Relaxed structures from a DFT study of an N dangling bond (backed by two Si and one Ga) near the interface of Si3N4 on the polar faces of GaN

They can include metastable forms and reference structures, such as a clean host or a free molecule. Learned potentials proposed many of the starting structures, and made any amorphous part.

A periodic cell (Ga75H20N146Si50, net moment 1 μB), relaxed in r2SCAN:
291
Lattice="11.4786 0 0 -0.4415 11.4701 0 -0.2932 -0.2245 23.9293" pbc="T T T"
H 7.257 10.292 0.022
N 10.163 1.232 0.444
N 0.035 6.629 0.545
N 9.185 4.405 0.686
N 1.688 0.432 0.84
N 6.996 1.965 0.796
N 3.841 2.714 0.838
N 0.765 3.567 0.836
N 6.134 4.979 0.764
N 2.17 8.856 0.831
N 10.542 9.635 0.784
N 4.304 11.091 0.78
N 3.06 5.776 0.863
N 8.307 7.354 0.928
N 5.268 8.078 0.894
N 7.422 10.402 1.012
Ga 8.741 2.498 1.251
Ga 10.138 7.839 1.35
Ga 9.236 10.972 1.318
Ga 6.532 0.271 1.445
Ga 0.406 1.679 1.358
Ga 5.694 3.17 1.408
Ga 10.952 4.874 1.42
Ga 4.755 6.261 1.414
Ga 1.787 7.028 1.366
Ga 0.844 10.182 1.387
Ga 3.375 0.901 1.455
Ga 2.586 4.086 1.465
Ga 7.848 5.559 1.461
Ga 3.92 9.338 1.491
Ga 7.002 8.613 1.561
N 0.36 1.739 3.336
N 8.8 2.502 3.269
N 10.971 4.83 3.34
N 10.11 7.844 3.312
N 9.225 10.935 3.298
N 6.537 0.193 3.399
N 3.477 0.945 3.405
N 5.658 3.257 3.369
N 2.574 4 3.407
N 7.879 5.547 3.381
N 4.819 6.314 3.385
N 1.696 7.087 3.352
N 3.913 9.361 3.411
N 0.819 10.12 3.361
N 7.007 8.609 3.465
Ga 1.685 0.448 3.988
Ga 10.096 1.234 3.992
Ga 7.017 1.993 3.959
Ga 3.905 2.731 4.028
Ga 0.807 3.506 3.998
Ga 9.215 4.264 3.983
Ga 6.106 5.027 4.021
Ga 3.028 5.804 3.984
Ga -0.048 6.599 4.017
Ga 8.356 7.331 4.019
Ga 2.125 8.859 4.022
Ga 10.535 9.643 3.978
Ga 7.46 10.425 4.007
Ga 5.233 8.08 4.058
Ga 4.348 11.154 4.055
N 7.013 1.982 5.931
N 9.22 4.269 5.934
N 3.026 5.801 5.949
N 10.533 9.641 5.939
N 1.691 0.452 5.961
N 10.098 1.218 5.957
N 3.906 2.738 5.978
N 0.814 3.505 5.953
N 6.121 5.028 5.963
N -0.061 6.577 5.963
N 8.35 7.339 5.961
N 5.232 8.091 5.992
N 2.134 8.87 5.971
N 7.459 10.409 5.959
N 4.347 11.154 5.999
Ga 6.565 0.203 6.599
Ga 3.45 0.96 6.621
Ga 0.384 1.727 6.625
Ga 8.768 2.487 6.588
Ga 5.678 3.238 6.591
Ga 2.581 4.019 6.601
Ga 10.985 4.783 6.592
Ga 7.891 5.546 6.567
Ga 4.789 6.295 6.6
Ga 1.716 7.08 6.597
Ga 10.11 7.871 6.607
Ga 7.01 8.619 6.578
Ga 3.899 9.366 6.613
Ga 0.813 10.146 6.623
Ga 9.221 10.906 6.612
N 8.766 2.49 8.541
N 5.673 3.23 8.542
N 11 4.781 8.542
N 7.889 5.556 8.505
N 4.796 6.282 8.546
N 1.721 7.081 8.539
N 7.005 8.619 8.522
N 6.553 0.187 8.561
N 3.45 0.96 8.576
N 0.395 1.722 8.598
N 2.583 4.013 8.559
N 10.12 7.893 8.559
N 3.897 9.349 8.553
N 0.822 10.141 8.595
N 9.222 10.901 8.573
Ga 9.218 4.293 9.137
Ga 8.342 7.346 9.125
Ga 5.241 8.076 9.141
Ga 10.093 1.22 9.199
Ga 6.999 1.972 9.188
Ga 3.903 2.744 9.215
Ga 0.838 3.509 9.245
Ga 6.135 5.01 9.156
Ga 3.021 5.795 9.199
Ga -0.046 6.584 9.153
Ga 2.139 8.851 9.226
Ga 7.45 10.391 9.189
Ga 4.323 11.135 9.176
Ga 1.712 0.436 9.285
Ga 10.552 9.67 9.288
N 8.355 7.367 11.041
N 10.07 1.234 11.14
N 9.216 4.33 11.061
N 6.15 4.976 11.107
N 3.017 5.797 11.142
N -0.048 6.606 11.075
N 5.254 8.041 11.078
N 4.282 11.086 11.111
N 6.999 1.953 11.156
N 3.904 2.749 11.169
N 0.841 3.514 11.24
N 2.15 8.822 11.184
N 7.435 10.386 11.158
N 1.722 0.418 11.267
N 10.559 9.727 11.326
Ga 6.481 0.148 11.713
Ga 8.779 2.556 11.7
Ga 10.982 4.836 11.708
Ga 7.883 5.609 11.711
Ga 4.808 6.245 11.705
Ga 10.107 7.876 11.735
Ga 7.008 8.579 11.704
Ga 3.938 9.275 11.75
Ga 5.674 3.21 11.774
Ga 1.686 7.038 11.825
Ga 3.494 0.957 11.864
Ga 0.359 1.701 11.858
Ga 2.614 4.047 11.918
Ga 9.133 10.991 11.869
Ga 0.935 10.096 12.012
H 3.759 1.114 13.443
H 0.216 1.538 13.397
N 6.106 -0.01 13.545
N 8.928 2.944 13.553
N 10.729 5.217 13.609
N 8.065 5.763 13.631
N 5.027 6.097 13.601
N 10.015 7.769 13.633
N 6.992 8.277 13.596
N 1.414 7.114 13.75
N 4.061 8.677 13.745
N 2.962 4.286 13.783
N 9.028 -0.013 13.935
N 5.581 3.126 13.868
N 1.565 9.813 13.962
H 6.554 3.373 14.089
Si 9.133 4.558 14.1
H 4.268 9.615 14.124
Si 8.402 7.404 14.154
Si 5.5 7.607 14.196
H 0.329 2.872 14.286
Si -0.193 6.786 14.291
Si 4.562 4.644 14.356
Si 2.384 8.335 14.485
H 9.327 10.962 14.486
Si 5.603 1.323 14.572
Si 6.962 11.165 14.616
Si 8.834 1.708 14.711
N 0.48 3.54 15.047
Si 2.139 3.943 15.227
Si 0.89 10.61 15.247
N 7.258 1.361 15.282
N 1.505 0.826 15.493
N 10.666 10.651 15.675
N 3.323 2.759 15.839
N 9.138 4.318 15.77
N 4.647 0.468 15.895
N 10.11 1.86 15.891
N 5.693 7.645 15.908
N 8.473 7.858 15.856
N 6.585 10.169 15.926
N -0.382 6.786 16.03
Si 10.592 3.5 16.14
N 4.713 4.828 16.086
N 2.802 8.046 16.174
Si -0.109 0.815 16.276
Si 3.006 1.192 16.266
H 8.972 5.112 16.373
N 1.954 5.265 16.392
Si 7.038 8.585 16.442
Si 9.809 7.583 16.902
Si 4.374 7.929 16.903
N 1.29 10.044 16.891
Si 5.267 10.869 16.913
Si 4.517 3.337 16.97
H 6.411 2.066 17.061
Si 3.449 5.393 17.198
Si 0.506 5.751 17.157
Si -0.365 10.204 17.295
N 4.247 9.581 17.527
N 11.078 4.205 17.596
Si 2.508 9.174 17.599
N 5.676 2.357 17.712
H 6.812 6.047 17.838
N 2.591 1.352 17.921
N 10.308 8.917 17.939
N -0.151 0.321 17.998
N 9.398 6.434 18.092
N 4.065 6.696 18.1
N 6.851 0.121 18.169
N 3.488 4.003 18.196
N 7.088 8.765 18.154
H 2.07 0.6 18.343
H 8.741 2.136 18.645
N 0.607 6.743 18.595
Si 7.926 5.99 18.797
Si 2.668 2.729 18.933
Si 7.37 10.361 18.879
Si 10.062 3.882 19.04
Si 5.907 1.273 19.146
N 9.64 2.203 19.117
N 8.355 4.423 19.332
N 2.106 8.851 19.333
Si 10.361 0.684 19.417
Si 10.567 6.508 19.376
N 8.978 10.67 19.502
Si 10.111 9.295 19.644
Si 6.503 8.124 19.72
Si 4.278 6.274 19.823
N 4.974 -0.068 19.949
Si 1.608 7.267 19.944
N 1.295 3.024 19.963
N 3.811 2.298 20.118
N 10.928 4.969 20.07
N 5.429 4.9 20.166
N 7.499 6.859 20.25
N 2.567 5.859 20.275
N 9.901 7.77 20.319
N 4.895 7.922 20.271
N 6.64 9.754 20.317
N 6.399 2.471 20.362
Si 7.117 4.032 20.434
N 2.142 0.318 20.506
Si 1.124 4.65 20.611
N -0.028 9.889 20.598
Si 1.717 10.063 20.583
Si 3.775 0.739 20.795
Si 4.895 3.366 20.752
Si 4.78 9.735 20.803
N 10.987 0.935 21.133
Si 1.129 1.596 21.053
H -0.388 10.702 21.114
Si 8.695 7.372 21.473
H 0.164 8.231 21.524
N 0.706 7.367 21.565
N 3.136 9.874 21.677
Si 7.259 10.095 21.917
N 8.363 0.285 22.148
N 7.366 4.297 22.173
N 0.773 4.828 22.321
N 8.205 8.747 22.321
N 4.518 3.634 22.412
N 9.548 6.026 22.364
N 5.529 10.145 22.404
H 7.564 0.824 22.505
N 4.078 0.937 22.472
Si 9.804 1.258 22.5
N 1.676 2.299 22.537
N 10.123 3.032 22.521
H 5.499 6.118 22.565
Si -0.161 6.237 22.652
Si 8.971 4.394 22.837
Si 5.789 4.719 22.943
Si 3.429 2.404 23.046
Si 0.382 3.351 23.043
Si 4.05 10.825 22.959
H 1.934 8.63 23.738
H 10.177 9.395 23.692
H 7.959 7.281 23.846
H 5.015 7.908 23.804

A periodic cell (Ga75H20N146Si50, charge +1), relaxed in HSE06:
291
Lattice="11.4786 0 0 -0.4415 11.4701 0 -0.2932 -0.2245 23.9293" pbc="T T T"
H 7.295 10.265 0.025
N 10.164 1.228 0.447
N 0.03 6.629 0.542
N 9.183 4.403 0.683
N 7 1.959 0.813
N 3.843 2.712 0.836
N 0.764 3.565 0.835
N 6.133 4.975 0.762
N 2.172 8.853 0.841
N 10.546 9.632 0.798
N 4.305 11.087 0.772
N 1.691 0.428 0.861
N 3.06 5.773 0.884
N 8.312 7.352 0.936
N 5.273 8.074 0.907
N 7.429 10.393 1.015
Ga 8.743 2.495 1.258
Ga 9.241 10.967 1.331
Ga 6.538 0.261 1.443
Ga 0.409 1.677 1.363
Ga 5.697 3.166 1.412
Ga 10.952 4.871 1.418
Ga 4.757 6.257 1.423
Ga 1.786 7.026 1.37
Ga 10.139 7.837 1.362
Ga 0.849 10.178 1.401
Ga 3.381 0.899 1.457
Ga 2.586 4.08 1.47
Ga 7.848 5.557 1.463
Ga 3.924 9.335 1.496
Ga 7.007 8.607 1.574
N 0.365 1.734 3.342
N 8.809 2.496 3.274
N 10.976 4.824 3.34
N 10.117 7.837 3.323
N 9.233 10.929 3.31
N 6.546 0.184 3.401
N 3.488 0.939 3.408
N 5.666 3.252 3.373
N 2.58 3.992 3.413
N 7.887 5.54 3.384
N 4.827 6.307 3.393
N 1.701 7.081 3.358
N 3.921 9.355 3.416
N 0.826 10.114 3.374
N 7.017 8.602 3.477
Ga 1.694 0.442 3.987
Ga 10.104 1.228 3.998
Ga 7.025 1.984 3.956
Ga 3.913 2.725 4.029
Ga 0.813 3.501 4
Ga 9.222 4.258 3.986
Ga 6.116 5.02 4.025
Ga 3.035 5.798 3.984
Ga -0.04 6.591 4.022
Ga 8.365 7.323 4.028
Ga 2.134 8.852 4.028
Ga 10.543 9.636 3.988
Ga 7.469 10.418 4.013
Ga 5.241 8.075 4.062
Ga 4.358 11.148 4.057
N 7.028 1.972 5.934
N 9.234 4.259 5.941
N 1.704 0.442 5.964
N 10.109 1.208 5.966
N 3.921 2.728 5.981
N 0.826 3.497 5.959
N 6.137 5.019 5.969
N 3.038 5.794 5.954
N -0.049 6.566 5.97
N 8.365 7.327 5.973
N 5.245 8.083 5.998
N 2.146 8.859 5.98
N 10.545 9.629 5.952
N 7.473 10.4 5.968
N 4.361 11.145 6.004
Ga 6.578 0.194 6.598
Ga 3.463 0.95 6.618
Ga 0.398 1.716 6.621
Ga 8.782 2.479 6.591
Ga 5.694 3.228 6.586
Ga 2.596 4.01 6.594
Ga 10.998 4.774 6.593
Ga 7.907 5.535 6.574
Ga 4.804 6.287 6.596
Ga 1.726 7.07 6.601
Ga 10.127 7.857 6.616
Ga 7.024 8.609 6.579
Ga 3.912 9.356 6.614
Ga 0.827 10.136 6.624
Ga 9.234 10.895 6.616
N 5.694 3.218 8.542
N 11.018 4.769 8.549
N 7.914 5.541 8.52
N 4.818 6.273 8.546
N 7.024 8.607 8.528
N 6.571 0.176 8.565
N 3.466 0.946 8.578
N 0.412 1.708 8.599
N 8.787 2.481 8.555
N 2.604 4.004 8.557
N 1.73 7.068 8.551
N 10.144 7.872 8.577
N 3.912 9.336 8.558
N 0.837 10.129 8.604
N 9.239 10.886 8.584
Ga 9.245 4.28 9.146
Ga 6.154 4.998 9.149
Ga 8.361 7.336 9.125
Ga 5.26 8.066 9.138
Ga 10.114 1.206 9.196
Ga 7.017 1.961 9.183
Ga 3.925 2.73 9.198
Ga 0.86 3.495 9.222
Ga 3.042 5.789 9.185
Ga -0.027 6.56 9.175
Ga 2.154 8.839 9.226
Ga 7.465 10.378 9.187
Ga 4.34 11.122 9.17
Ga 1.728 0.423 9.281
Ga 10.57 9.652 9.289
N 8.38 7.356 11.044
N 10.098 1.216 11.148
N 9.264 4.314 11.093
N 6.178 4.963 11.106
N 3.046 5.796 11.13
N -0.026 6.558 11.124
N 5.276 8.032 11.08
N 4.3 11.072 11.11
N 7.02 1.942 11.159
N 3.931 2.734 11.158
N 0.876 3.495 11.22
N 2.164 8.806 11.191
N 7.452 10.373 11.165
N 1.738 0.403 11.275
N 10.577 9.699 11.341
Ga 6.497 0.136 11.708
Ga 8.799 2.533 11.691
Ga 11.032 4.786 11.728
Ga 7.912 5.598 11.69
Ga 4.837 6.236 11.695
Ga 10.13 7.846 11.746
Ga 7.029 8.562 11.705
Ga 3.954 9.262 11.742
Ga 0.39 1.692 11.844
Ga 5.695 3.201 11.761
Ga 1.716 7.025 11.836
Ga 9.154 10.97 11.849
Ga 3.517 0.943 11.851
Ga 2.647 4.038 11.855
Ga 0.95 10.081 12.011
H 3.779 1.119 13.438
H 0.253 1.67 13.406
N 6.114 -0.002 13.542
N 8.954 2.924 13.55
N 8.14 5.745 13.599
N 5.05 6.083 13.596
N 10.056 7.658 13.637
N 7.017 8.242 13.599
N 2.941 4.326 13.73
N 4.073 8.673 13.746
N 1.443 7.11 13.768
N 5.559 3.122 13.881
N 10.97 4.966 13.863
N 9.035 -0.014 13.953
N 1.557 9.816 13.972
H 6.521 3.382 14.12
Si 9.122 4.52 14.106
H 4.293 9.608 14.118
H 0.128 3.05 14.153
Si 8.431 7.376 14.16
Si 5.511 7.595 14.194
Si 4.546 4.645 14.34
Si -0.143 6.768 14.339
Si 2.396 8.351 14.49
H 9.327 10.959 14.506
Si 5.604 1.328 14.559
Si 6.96 11.174 14.618
Si 8.844 1.688 14.7
N 0.193 3.918 14.719
Si 2.103 4.05 15.152
Si 0.875 10.621 15.248
N 7.266 1.367 15.275
N 1.47 0.849 15.475
N 10.654 10.667 15.689
N 3.189 2.808 15.808
N 9.015 4.32 15.784
N 4.624 0.516 15.872
N 10.164 1.911 15.852
N 5.688 7.643 15.907
N 8.47 7.856 15.856
N 6.567 10.176 15.918
N 4.648 4.832 16.068
N -0.396 6.794 16.055
Si 2.971 1.221 16.238
Si 10.459 3.554 16.174
N 2.79 8.048 16.179
Si -0.111 0.823 16.298
H 8.804 5.13 16.35
N 1.895 5.285 16.36
Si 7.028 8.592 16.433
Si 9.795 7.596 16.919
Si 4.369 7.943 16.899
N 1.286 10.068 16.888
Si 5.251 10.893 16.901
Si 4.428 3.347 16.951
H 6.351 2.107 17.051
Si 3.402 5.417 17.185
Si 0.471 5.771 17.179
Si -0.368 10.216 17.308
N 4.23 9.6 17.499
N 11.074 4.206 17.581
Si 2.5 9.183 17.593
N 5.595 2.371 17.686
H 6.818 6.058 17.837
N 2.576 1.375 17.895
N 10.303 8.926 17.944
N -0.163 0.336 18.002
N 9.402 6.433 18.101
N 4.038 6.707 18.089
N 7.077 8.783 18.144
N 6.811 0.146 18.156
N 3.421 4.028 18.18
H 2.153 0.586 18.357
N 0.6 6.75 18.601
Si 7.926 6.002 18.808
Si 2.646 2.734 18.932
Si 7.342 10.385 18.865
H 8.642 2.174 18.953
Si 5.842 1.295 19.131
N 9.642 2.219 19.103
Si 10.049 3.892 19.057
N 8.352 4.435 19.344
N 2.096 8.858 19.323
Si 10.352 0.693 19.426
Si 10.563 6.524 19.395
N 8.958 10.689 19.486
Si 10.09 9.311 19.644
Si 6.495 8.139 19.712
Si 4.267 6.284 19.815
N 4.952 -0.068 19.935
Si 1.602 7.276 19.948
N 1.29 3.033 19.97
N 3.824 2.288 20.079
N 10.932 4.977 20.061
N 5.414 4.909 20.158
N 7.486 6.87 20.247
N 4.885 7.934 20.249
N 6.39 2.49 20.33
N 2.56 5.87 20.275
N 9.881 7.787 20.322
N 6.625 9.771 20.304
Si 7.096 4.057 20.435
N 2.126 0.33 20.485
Si 1.124 4.663 20.619
N -0.039 9.9 20.581
Si 1.706 10.073 20.569
Si 4.885 3.37 20.742
Si 3.76 0.734 20.794
Si 4.766 9.748 20.79
N 10.98 0.933 21.14
Si 1.118 1.603 21.056
H -0.394 10.709 21.106
N 0.682 7.365 21.544
Si 8.677 7.381 21.476
H 0.137 8.224 21.497
N 3.124 9.894 21.658
Si 7.244 10.105 21.908
N 8.358 0.288 22.153
N 7.355 4.301 22.168
N 0.762 4.832 22.32
N 8.179 8.753 22.315
N 4.51 3.629 22.4
N 9.537 6.029 22.356
N 5.515 10.153 22.386
H 7.562 0.827 22.509
N 4.063 0.94 22.464
Si 9.8 1.255 22.517
N 1.67 2.304 22.534
N 10.117 3.031 22.523
H 5.478 6.109 22.56
Si -0.176 6.237 22.651
Si 8.963 4.394 22.839
Si 5.779 4.714 22.943
Si 3.422 2.404 23.046
Si 0.373 3.352 23.045
Si 4.042 10.829 22.952
H 10.187 9.395 23.709
H 5.024 7.901 23.819
H 1.932 8.632 23.751
H 7.965 7.282 23.857

A periodic cell (Ga75H20N146Si50, net moment 1 μB), relaxed in HSE06:
291
Lattice="11.4786 0 0 -0.4415 11.4701 0 -0.2932 -0.2245 23.9293" pbc="T T T"
H 7.259 10.29 0.023
N 10.164 1.231 0.444
N 0.032 6.63 0.539
N 9.186 4.405 0.682
N 6.998 1.963 0.815
N 3.842 2.714 0.835
N 0.765 3.567 0.832
N 6.135 4.979 0.76
N 2.17 8.856 0.838
N 10.542 9.635 0.792
N 4.306 11.087 0.774
N 1.689 0.431 0.86
N 3.059 5.776 0.884
N 8.309 7.356 0.93
N 5.269 8.077 0.902
N 7.422 10.399 1.011
Ga 8.743 2.498 1.252
Ga 9.235 10.971 1.321
Ga 6.534 0.267 1.447
Ga 0.407 1.681 1.359
Ga 5.695 3.172 1.408
Ga 10.954 4.874 1.414
Ga 4.757 6.259 1.418
Ga 1.783 7.028 1.367
Ga 10.138 7.839 1.354
Ga 0.844 10.181 1.397
Ga 3.38 0.901 1.453
Ga 2.586 4.082 1.466
Ga 7.849 5.56 1.457
Ga 3.92 9.337 1.494
Ga 7.004 8.612 1.566
N 0.358 1.739 3.338
N 8.802 2.502 3.271
N 10.971 4.83 3.336
N 10.11 7.843 3.316
N 9.224 10.935 3.302
N 6.538 0.19 3.402
N 3.48 0.944 3.405
N 5.658 3.258 3.37
N 2.574 3.997 3.409
N 7.88 5.546 3.379
N 4.821 6.313 3.388
N 1.695 7.086 3.354
N 3.914 9.36 3.414
N 0.818 10.119 3.369
N 7.008 8.608 3.469
Ga 1.687 0.448 3.986
Ga 10.096 1.234 3.994
Ga 7.017 1.992 3.956
Ga 3.905 2.73 4.028
Ga 0.806 3.506 3.998
Ga 9.216 4.264 3.982
Ga 6.108 5.026 4.022
Ga 3.028 5.802 3.981
Ga -0.048 6.597 4.019
Ga 8.356 7.33 4.021
Ga 2.126 8.857 4.025
Ga 10.534 9.642 3.981
Ga 7.461 10.424 4.011
Ga 5.233 8.079 4.06
Ga 4.349 11.153 4.057
N 7.013 1.98 5.93
N 9.22 4.268 5.934
N 3.027 5.799 5.948
N 10.533 9.639 5.942
N 1.692 0.451 5.961
N 10.098 1.216 5.958
N 3.907 2.736 5.979
N 0.814 3.504 5.954
N 6.122 5.026 5.964
N -0.061 6.575 5.965
N 8.35 7.336 5.963
N 5.232 8.089 5.994
N 2.135 8.868 5.974
N 7.46 10.407 5.963
N 4.348 11.152 6.001
Ga 6.565 0.202 6.6
Ga 3.451 0.958 6.621
Ga 0.385 1.725 6.623
Ga 8.768 2.486 6.587
Ga 5.679 3.236 6.591
Ga 2.582 4.017 6.599
Ga 10.985 4.781 6.592
Ga 7.891 5.545 6.569
Ga 4.789 6.293 6.6
Ga 1.716 7.077 6.597
Ga 10.11 7.869 6.608
Ga 7.01 8.617 6.58
Ga 3.9 9.364 6.615
Ga 0.814 10.144 6.622
Ga 9.221 10.904 6.614
N 8.765 2.489 8.541
N 5.674 3.228 8.542
N 10.999 4.78 8.543
N 7.889 5.554 8.507
N 4.796 6.28 8.547
N 1.721 7.078 8.54
N 7.004 8.617 8.525
N 6.554 0.186 8.562
N 3.451 0.957 8.577
N 0.394 1.72 8.596
N 2.584 4.011 8.558
N 10.118 7.89 8.56
N 3.897 9.347 8.555
N 0.821 10.138 8.594
N 9.221 10.899 8.576
Ga 9.217 4.291 9.137
Ga 8.342 7.344 9.126
Ga 5.241 8.073 9.143
Ga 10.093 1.219 9.196
Ga 6.999 1.971 9.188
Ga 3.904 2.741 9.213
Ga 0.84 3.506 9.241
Ga 6.135 5.007 9.157
Ga 3.021 5.793 9.199
Ga -0.046 6.582 9.153
Ga 2.138 8.848 9.224
Ga 7.449 10.388 9.191
Ga 4.325 11.132 9.177
Ga 1.711 0.433 9.281
Ga 10.552 9.667 9.289
N 8.354 7.364 11.042
N 10.07 1.232 11.138
N 9.216 4.326 11.062
N 6.15 4.971 11.109
N 3.017 5.796 11.143
N -0.049 6.604 11.076
N 5.254 8.036 11.08
N 4.285 11.08 11.113
N 6.998 1.952 11.155
N 3.904 2.746 11.168
N 0.843 3.513 11.235
N 2.15 8.819 11.183
N 7.435 10.384 11.162
N 1.721 0.413 11.26
N 10.558 9.723 11.326
Ga 6.481 0.148 11.716
Ga 8.779 2.553 11.7
Ga 10.983 4.832 11.698
Ga 7.883 5.606 11.712
Ga 4.808 6.239 11.709
Ga 10.105 7.871 11.737
Ga 7.007 8.574 11.707
Ga 3.936 9.269 11.748
Ga 0.362 1.7 11.848
Ga 5.672 3.206 11.774
Ga 1.684 7.037 11.826
Ga 3.494 0.952 11.858
Ga 2.615 4.045 11.915
Ga 9.133 10.99 11.864
Ga 0.934 10.093 12.008
H 3.737 1.104 13.44
H 0.224 1.541 13.394
N 6.113 0.01 13.551
N 8.93 2.942 13.553
N 10.734 5.213 13.608
N 8.069 5.756 13.631
N 5.028 6.087 13.604
N 10.01 7.757 13.633
N 6.99 8.265 13.598
N 4.059 8.67 13.743
N 2.959 4.287 13.784
N 1.409 7.12 13.75
N 9.029 -0.006 13.943
N 5.577 3.119 13.876
N 1.563 9.813 13.963
H 6.546 3.373 14.094
Si 9.133 4.553 14.1
H 4.269 9.603 14.125
Si 8.4 7.393 14.156
Si 5.497 7.597 14.195
H 0.334 2.874 14.295
Si -0.194 6.79 14.294
Si 4.555 4.637 14.361
Si 2.382 8.337 14.485
H 9.326 10.973 14.494
Si 5.616 1.334 14.584
Si 6.964 11.177 14.623
Si 8.843 1.711 14.716
N 0.48 3.552 15.045
Si 2.138 3.952 15.231
N 7.266 1.367 15.294
Si 0.896 10.611 15.25
N 1.512 0.825 15.499
N 10.673 10.657 15.675
N 3.321 2.768 15.84
N 9.142 4.314 15.767
N 4.652 0.482 15.896
N 10.123 1.864 15.89
N 5.691 7.646 15.906
N 8.469 7.853 15.857
N 6.584 10.172 15.925
N -0.388 6.784 16.03
Si 10.598 3.504 16.138
N 4.704 4.829 16.09
N 2.802 8.049 16.174
Si -0.099 0.817 16.277
Si 3.011 1.199 16.267
H 8.973 5.105 16.371
N 1.949 5.267 16.399
Si 7.035 8.586 16.436
Si 9.806 7.582 16.901
Si 4.375 7.933 16.901
N 1.29 10.043 16.89
Si 5.269 10.874 16.912
Si 4.509 3.339 16.975
H 6.398 2.059 17.063
Si 3.443 5.396 17.201
Si 0.495 5.751 17.159
Si -0.364 10.206 17.294
N 4.244 9.586 17.517
N 11.073 4.213 17.595
Si 2.509 9.173 17.593
N 5.664 2.353 17.711
H 6.811 6.057 17.843
N 2.591 1.361 17.918
N 10.306 8.918 17.933
N -0.149 0.321 17.997
N 9.401 6.433 18.093
N 4.062 6.701 18.099
N 7.084 8.771 18.149
N 6.84 0.125 18.169
N 3.489 4.009 18.204
H 2.073 0.607 18.34
N 0.604 6.747 18.591
H 8.74 2.145 18.67
Si 7.929 5.995 18.8
Si 2.672 2.731 18.937
Si 7.365 10.365 18.872
Si 10.063 3.891 19.038
Si 5.892 1.279 19.145
N 9.65 2.211 19.115
N 8.356 4.428 19.335
N 2.109 8.85 19.327
Si 10.365 0.688 19.415
Si 10.568 6.514 19.378
N 8.976 10.676 19.492
Si 10.108 9.3 19.633
Si 6.503 8.128 19.715
Si 4.277 6.278 19.819
N 4.976 -0.068 19.949
Si 1.605 7.268 19.935
N 1.302 3.031 19.966
N 3.818 2.291 20.115
N 10.932 4.974 20.068
N 5.427 4.905 20.175
N 7.498 6.863 20.248
N 2.566 5.864 20.27
N 9.896 7.778 20.316
N 4.896 7.928 20.264
N 6.64 9.757 20.311
N 6.397 2.481 20.355
Si 7.112 4.044 20.433
N 2.14 0.321 20.499
Si 1.126 4.659 20.609
N -0.026 9.893 20.581
Si 1.719 10.065 20.57
Si 3.774 0.731 20.798
Si 4.896 3.365 20.752
Si 4.783 9.742 20.795
Si 1.132 1.603 21.049
N 10.991 0.937 21.134
H -0.383 10.705 21.097
N 0.694 7.363 21.547
Si 8.692 7.375 21.468
H 0.148 8.221 21.496
N 3.14 9.888 21.663
Si 7.262 10.094 21.91
N 8.372 0.279 22.151
N 7.366 4.298 22.17
N 0.772 4.829 22.318
N 8.198 8.744 22.319
N 4.52 3.629 22.411
N 9.546 6.026 22.358
N 5.531 10.148 22.395
H 7.57 0.822 22.489
N 4.074 0.936 22.473
Si 9.81 1.256 22.503
N 1.677 2.302 22.535
N 10.124 3.031 22.524
H 5.493 6.114 22.563
Si -0.167 6.234 22.642
Si 8.972 4.394 22.835
Si 5.789 4.716 22.938
Si 3.429 2.403 23.043
Si 0.381 3.351 23.04
Si 4.054 10.826 22.952
H 1.931 8.634 23.748
H 10.18 9.395 23.703
H 5.017 7.906 23.813
H 7.966 7.289 23.85
